Relaxed structures from a DFT study of the aqueous cleavage of the Si-N bond of Si(NH2)3-N(SiH3)2 (a cluster model of silicon nitride) by HF2⁻ with NH4⁺; 3 further explicit waters, its parts already together

They can include metastable forms and fragments. Learned potentials proposed many of the starting structures.

The reactants' complex (2 F, 23 H, 5 N, 3 O and 3 Si atoms, singlet), relaxed in B3LYP-D4 in a continuum of water:
36
pbc="F F F"
N 0.644 -1.439 -0.083
Si 0.979 -0.32 1.158
N 2.635 -0.238 1.469
N 0.387 1.248 0.445
N 0.083 -0.56 2.608
Si 0.176 0.523 3.979
Si -0.947 -1.971 2.741
F -2.091 1.186 -0.53
F 1.547 2.029 -1.836
N -0.929 1.987 -2.818
O 1.83 -0.47 -2.584
O -0.663 -0.751 -3.838
O -2.043 -1.213 -1.456
H -0.289 -1.485 -0.507
H 1.046 -2.373 0.001
H 3.024 -0.135 2.402
H 3.319 -0.036 0.742
H 0.462 2.027 1.108
H -0.629 1.209 0.138
H 0.864 -0.114 5.129
H -1.181 0.932 4.413
H 0.943 1.72 3.554
H -2.069 -1.925 1.775
H -1.492 -1.963 4.122
H -0.184 -3.224 2.528
H 0.927 1.548 -0.418
H -1.502 1.782 -1.96
H -0.952 1.147 -3.424
H -1.29 2.804 -3.318
H 0.07 2.136 -2.509
H 1.525 -0.889 -1.749
H 1.793 0.5 -2.365
H -1.21 -1.008 -3.061
H 0.253 -0.703 -3.474
H -2.152 -0.295 -1.069
H -2.883 -1.67 -1.311

The products' complex (2 F, 23 H, 5 N, 3 O and 3 Si atoms, singlet), relaxed in B3LYP-D4 in a continuum of water:
36
pbc="F F F"
N 1.109 1.845 -0.241
Si 0.201 0.85 -1.288
N -1.231 0.76 0.024
N 1.509 1.066 -2.682
N -0.425 -1.162 2.326
Si 1.279 -1.074 2.624
Si -1.71 -0.956 3.467
F -1.021 -2.524 -0.081
F -0.901 1.527 -2.32
N 1.783 3.902 -3.25
O 0.325 -0.785 -1.433
O 0.615 -4.389 0.775
O -3.268 -1.323 -0.612
H 2.032 2.206 -0.464
H 0.85 2.047 0.721
H -2.035 0.198 -0.303
H -0.923 0.323 0.907
H 1.225 0.575 -3.535
H 2.424 0.684 -2.424
H 1.803 -2.211 3.43
H 1.993 -1.065 1.326
H 1.573 0.173 3.373
H -2.892 -0.353 2.798
H -1.228 -0.05 4.539
H -2.151 -2.231 4.094
H 0.436 -4.465 1.724
H 2.014 4.159 -4.213
H -1.594 1.689 0.257
H 0.897 4.365 -3.031
H 1.648 2.079 -2.937
H -3.47 -1.454 -1.55
H -0.209 -1.424 -0.883
H -0.021 -3.698 0.454
H -0.671 -1.745 1.504
H 2.492 4.339 -2.656
H -2.461 -1.879 -0.44

An intermediate (2 F, 23 H, 5 N, 3 O and 3 Si atoms, singlet), relaxed in B3LYP-D4 in a continuum of water:
36
pbc="F F F"
N 1.231 -0.546 -2.019
Si 0.471 0.311 -0.417
N -0.4 1.562 -1.72
N -0.357 1.385 0.961
N 1.413 -0.735 0.726
Si 0.808 -2.303 1.118
Si 2.881 -0.127 1.396
F 1.763 1.449 -0.483
F -2.756 0.079 -2.1
N -0.244 0.232 3.673
O -0.847 -0.767 -0.443
O -1.105 -0.938 -3.882
O -3.289 1.567 0.024
H 0.514 -0.731 -2.741
H 1.984 -0.006 -2.455
H 0.16 1.704 -2.565
H -1.328 1.218 -2.023
H 0.059 2.315 1.055
H -0.29 0.936 1.905
H 0.632 -3.18 -0.072
H 1.814 -2.987 1.979
H -0.462 -2.322 1.889
H 3.376 -1.078 2.428
H 3.985 0.025 0.409
H 2.716 1.181 2.084
H -1.313 -1.873 -4.018
H -1.363 1.517 0.771
H -0.538 2.497 -1.328
H -0.693 -0.686 3.665
H 0.716 0.08 3.992
H -0.708 0.779 4.402
H -1.603 -0.558 -1.035
H -1.8 -0.606 -3.254
H 1.632 -1.452 -1.767
H -3.878 1.077 0.616
H -3.18 0.983 -0.772

An intermediate (2 F, 23 H, 5 N, 3 O and 3 Si atoms, singlet), relaxed in B3LYP-D4 in a continuum of water:
36
pbc="F F F"
N 0.354 0.6 -0.705
Si -1.362 0.491 0.385
N -0.455 -0.555 1.461
N -1.309 2.226 0.5
N -2.209 -0.319 -0.935
Si -3.432 -1.481 -0.504
Si -2.048 0.087 -2.61
F 2.4 0.666 1.246
F -2.751 0.401 1.409
N 2.934 -1.803 0.439
O 0.944 2.676 2.305
O 0.313 -2.842 0.106
O 4.106 1.947 -0.291
H 0.572 -0.292 -1.159
H 1.154 0.788 -0.074
H -0.917 -0.76 2.345
H 0.514 -0.294 1.651
H -2.148 2.685 0.85
H -0.909 2.779 -0.255
H -3.611 -2.396 -1.665
H -4.762 -0.883 -0.219
H -3.018 -2.303 0.657
H -1.662 1.513 -2.76
H -1.013 -0.727 -3.306
H -3.34 -0.134 -3.306
H -0.036 -2.772 -0.795
H 2.766 -0.816 0.789
H -0.072 -2.053 0.595
H 3.442 -2.344 1.146
H 3.493 -1.777 -0.42
H 0.129 2.575 1.756
H 1.527 1.953 1.976
H 2.011 -2.259 0.245
H 0.382 1.318 -1.434
H 4.542 2.614 0.259
H 3.471 1.49 0.319

An intermediate (2 F, 23 H, 5 N, 3 O and 3 Si atoms, singlet), relaxed in B3LYP-D4 in a continuum of water:
36
pbc="F F F"
N 0.215 0.778 -0.675
Si -1.268 0.395 0.613
N -0.04 -0.785 1.358
N -1.24 2.051 1.06
N -2.265 -0.364 -0.597
Si -2.43 0.183 -2.241
Si -3.306 -1.679 -0.097
F 2.334 0.575 1.165
F -2.334 0.003 1.887
N 2.953 -1.593 -0.809
O 1.166 2.322 2.797
O 0.5 -2.749 -0.61
O 4.034 2.061 -0.166
H 0.424 -0.011 -1.295
H 1.089 0.948 -0.144
H -0.344 -1.151 2.265
H 0.906 -0.357 1.473
H -1.989 2.399 1.654
H -0.913 2.776 0.425
H -3.835 0.007 -2.679
H -1.551 -0.568 -3.176
H -2.071 1.62 -2.325
H -2.599 -2.59 0.833
H -4.575 -1.229 0.525
H -3.651 -2.443 -1.325
H -0.017 -2.512 -1.395
H 3.191 -1.162 -1.705
H 0.102 -1.601 0.714
H 1.421 -2.356 -0.766
H 2.898 -0.839 -0.113
H 0.301 2.311 2.336
H 1.7 1.697 2.249
H 3.741 -2.192 -0.553
H 0.065 1.594 -1.275
H 3.998 2.943 0.231
H 3.391 1.518 0.361

An intermediate (2 F, 23 H, 5 N, 3 O and 3 Si atoms, singlet), relaxed in B3LYP-D4 in a continuum of water:
36
pbc="F F F"
N 0.076 -0.431 0.734
Si 0.998 0.574 -0.678
N 1.411 -0.956 -1.573
N 1.904 1.652 -2.077
N 0.554 2.13 0.203
Si 1.626 2.735 1.41
Si -0.921 2.931 -0.193
F 2.462 0.47 0.194
F -0.482 0.663 -1.568
N -2.191 -2.159 2.68
O -2.091 -3.133 0.076
O 0.582 -3.347 -0.639
O -2.762 -0.962 -1.492
H 0.5 -0.261 1.649
H 0.083 -1.444 0.585
H 2.418 -1.088 -1.679
H 1.016 -0.98 -2.514
H 2.807 1.254 -2.351
H 2.076 2.617 -1.782
H 1.837 1.79 2.542
H 1.048 3.972 2.002
H 2.968 3.109 0.886
H -2.136 2.118 0.091
H -1.041 4.163 0.633
H -1.001 3.371 -1.612
H 1.234 -3.649 0.01
H -1.274 -2.169 3.133
H -2.515 -1.189 2.702
H -2.821 -2.69 3.285
H 1.337 1.701 -2.928
H -1.137 -3.258 -0.135
H -2.112 -2.795 1.018
H 0.929 -2.448 -0.983
H -0.906 -0.153 0.814
H -1.965 -0.403 -1.515
H -2.513 -1.734 -0.927

An intermediate (2 F, 23 H, 5 N, 3 O and 3 Si atoms, singlet), relaxed in B3LYP-D4 in a continuum of water:
36
pbc="F F F"
N 1.014 1.332 1.661
Si -0.444 0.762 0.432
N -1.956 0.255 -0.721
N 0.413 1.464 -1.031
N -1.359 0.128 1.919
Si -2.449 1.166 2.749
Si -1.031 -1.483 2.425
F -0.85 -2.11 -1.686
F -1.221 2.298 0.686
N 0.398 -0.321 -3.177
O 0.369 -0.776 0.241
O 2.968 -0.801 -0.281
O 3.218 -1.023 -2.992
H 0.689 2.085 2.273
H 1.855 1.677 1.192
H -1.78 -0.669 -1.159
H -2.831 0.189 -0.199
H 1.431 1.404 -0.971
H 0.199 2.449 -1.192
H -1.813 2.368 3.359
H -3.585 1.644 1.91
H -3.072 0.425 3.883
H -1.868 -1.771 3.629
H 0.371 -1.723 2.867
H -1.391 -2.544 1.446
H 3.173 -1.004 -2.001
H -0.125 -1.131 -2.749
H -2.104 0.926 -1.479
H -0.015 -0.04 -4.069
H 0.35 0.475 -2.451
H 3.416 -1.944 -3.217
H -0.026 -1.362 -0.454
H 3.363 -1.51 0.249
H 1.309 0.566 2.272
H 1.392 -0.585 -3.306
H 1.991 -0.813 -0.058
